Relaxed structures: Pa-3 PdAs2(100) on P63/mmc YCuO2(11-22)

2 cells of PdAs2(100) on 1 of YCuO2(11-22), with [010] along [1-100]; the film is strained by +1.4% and −1.2% in the plane and +0.2% along its normal. The learned potential PET-MAD placed the film on the substrate, for up to three pairs of terminations. DFT then relaxed up to 6 Å on each side of the interface, with the rest of the substrate held and the rest of the film rigid, and the same atoms of each slab alone.

The interface (32 As, 22 Cu, 44 O, 16 Pd and 22 Y atoms), relaxed in r2SCAN+rVV10:
136
Lattice="6.0948 0 0 0 11.8803 0 0 0 44.8" pbc="T T F"
O 0.979 6.693 7.26
Cu 1.133 8.359 7.842
O 1.173 10.129 8.233
Y 5.937 5.588 8.491
Y 3.039 11.124 8.572
O 3.962 6.238 8.845
O 4.909 0.304 8.875
Cu 3.879 7.962 9.284
Cu 4.952 2.003 9.421
O 5.035 3.776 9.777
O 4.029 9.686 9.802
Y 6.091 10.678 10.008
Y 3.103 4.872 10.238
O 1.004 5.669 10.398
O 2.049 11.663 10.422
Cu 1.038 7.432 10.907
Cu 2.096 1.5 10.972
O 2.066 3.236 11.462
O 1.016 9.149 11.485
Y 0.016 4.115 11.766
Y 3.045 10.121 11.82
O 4.107 5.165 12.132
O 5.08 11.089 12.098
Cu 5.071 0.938 12.625
Cu 4.087 6.889 12.664
O 5.079 2.67 13.168
O 4.063 8.61 13.168
Y 3.047 3.648 13.471
Y 0 9.588 13.471
O 1.016 4.626 13.775
O 2.032 10.566 13.775
Cu 2.032 0.417 14.311
Cu 1.016 6.357 14.311
O 2.032 2.148 14.848
O 1.016 8.089 14.848
Y 0 3.127 15.152
Y 3.047 9.067 15.152
O 4.063 4.105 15.455
O 5.079 10.045 15.455
Cu 4.063 5.836 15.992
Cu 5.079 11.776 15.992
O 5.079 1.627 16.529
O 4.063 7.568 16.529
Y 3.047 2.606 16.832
Y 0 8.546 16.832
O 1.016 3.584 17.136
O 2.032 9.524 17.136
Cu 1.016 5.315 17.672
Cu 2.032 11.255 17.672
O 2.032 1.106 18.209
O 1.016 7.046 18.209
Y 0 2.085 18.513
Y 3.047 8.025 18.513
O 4.063 3.063 18.816
O 5.079 9.003 18.816
Cu 4.063 4.794 19.353
Cu 5.079 10.734 19.353
O 5.079 0.585 19.89
O 4.063 6.525 19.89
Y 3.047 1.563 20.193
Y 0 7.503 20.193
O 1.02 2.543 20.491
O 2.029 8.501 20.462
Cu 1.038 4.276 21.01
Cu 2.011 10.21 21.007
O 1.031 6.005 21.517
O 2.011 0.041 21.566
Y 3.058 7.016 21.833
Y 6.076 1.095 21.899
O 4.001 1.955 22.235
O 5.092 8.008 22.162
Cu 4.001 3.709 22.673
Cu 5.127 9.709 22.813
O 4.064 5.451 23.155
O 5.139 11.486 23.319
Y 2.999 0.288 23.502
Y 0.017 6.392 23.583
O 1.066 1.478 23.844
O 2.024 7.44 23.764
Cu 1.119 3.231 24.289
Cu 1.958 9.148 24.33
O 1.171 4.943 24.749
O 1.812 10.867 24.798
Y 3.047 5.967 25.044
Y 0.138 0.056 25.279
O 4.991 7.086 25.348
Cu 4.721 8.854 25.421
O 4.443 10.646 25.77
As 2.507 1.827 27.103
As 2.392 7.782 27.299
As 4.019 4.664 27.376
As 3.938 10.79 27.494
Pd 4.704 6.967 27.945
Pd 4.727 1.109 28.013
Pd 1.746 4.011 28.012
Pd 1.674 9.991 28.016
As 1.011 0.433 28.468
As 5.524 3.324 28.584
As 0.988 6.302 28.562
As 5.469 9.25 28.578
As 2.434 3.266 30.249
As 4.037 6.237 30.192
As 4.004 0.304 30.294
As 2.404 9.195 30.276
Pd 1.677 0.99 30.919
Pd 4.769 3.955 30.917
Pd 1.681 6.91 30.912
Pd 4.744 9.893 30.915
As 5.458 1.675 31.619
As 0.99 4.634 31.601
As 5.458 7.602 31.587
As 0.967 10.589 31.609
As 2.421 1.666 33.221
As 4.007 4.637 33.221
As 2.421 7.606 33.221
As 4.007 10.577 33.221
Pd 4.725 0.973 33.908
Pd 1.701 3.943 33.908
Pd 4.725 6.913 33.908
Pd 1.701 9.883 33.908
As 0.961 0.293 34.577
As 5.463 3.264 34.578
As 0.961 6.233 34.577
As 5.463 9.204 34.578
As 4.029 0.372 36.334
As 2.399 3.344 36.339
As 4.029 6.312 36.334
As 2.399 9.285 36.339
Pd 1.643 1.03 36.81
Pd 4.788 4.002 36.814
Pd 1.643 6.97 36.81
Pd 4.788 9.942 36.814
As 5.539 1.805 37.562
As 0.892 4.777 37.566
As 5.539 7.745 37.562
As 0.892 10.717 37.566

The strained slab of Pa-3 PdAs2(100) alone (32 As and 16 Pd atoms), relaxed in r2SCAN+rVV10:
48
Lattice="6.0948 0 0 0 11.8803 0 0 0 24" pbc="T T F"
As 2.506 2.065 6.904
As 3.957 5.035 6.904
As 2.506 8.005 6.904
As 3.957 10.975 6.904
Pd 4.732 1.264 7.674
Pd 1.73 4.234 7.674
Pd 4.732 7.204 7.674
Pd 1.73 10.174 7.674
As 1.013 0.59 8.114
As 5.449 3.56 8.114
As 1.013 6.53 8.114
As 5.449 9.5 8.114
As 4.023 0.304 9.812
As 2.441 3.274 9.812
As 4.023 6.244 9.812
As 2.441 9.214 9.812
Pd 1.684 1.015 10.504
Pd 4.78 3.985 10.505
Pd 1.684 6.955 10.504
Pd 4.78 9.925 10.505
As 5.469 1.69 11.172
As 0.995 4.66 11.171
As 5.469 7.631 11.172
As 0.995 10.6 11.171
As 2.439 1.727 12.808
As 4.025 4.697 12.808
As 2.439 7.667 12.808
As 4.025 10.638 12.808
Pd 4.744 1.034 13.496
Pd 1.72 4.003 13.496
Pd 4.744 6.974 13.496
Pd 1.72 9.944 13.496
As 0.979 0.353 14.165
As 5.481 3.325 14.166
As 0.979 6.293 14.165
As 5.481 9.265 14.166
As 4.047 0.433 15.922
As 2.417 3.405 15.926
As 4.047 6.373 15.922
As 2.417 9.345 15.926
Pd 1.662 1.091 16.398
Pd 4.806 4.063 16.402
Pd 1.662 7.031 16.398
Pd 4.806 10.003 16.402
As 5.557 1.866 17.15
As 0.91 4.837 17.154
As 5.557 7.806 17.15
As 0.91 10.777 17.154
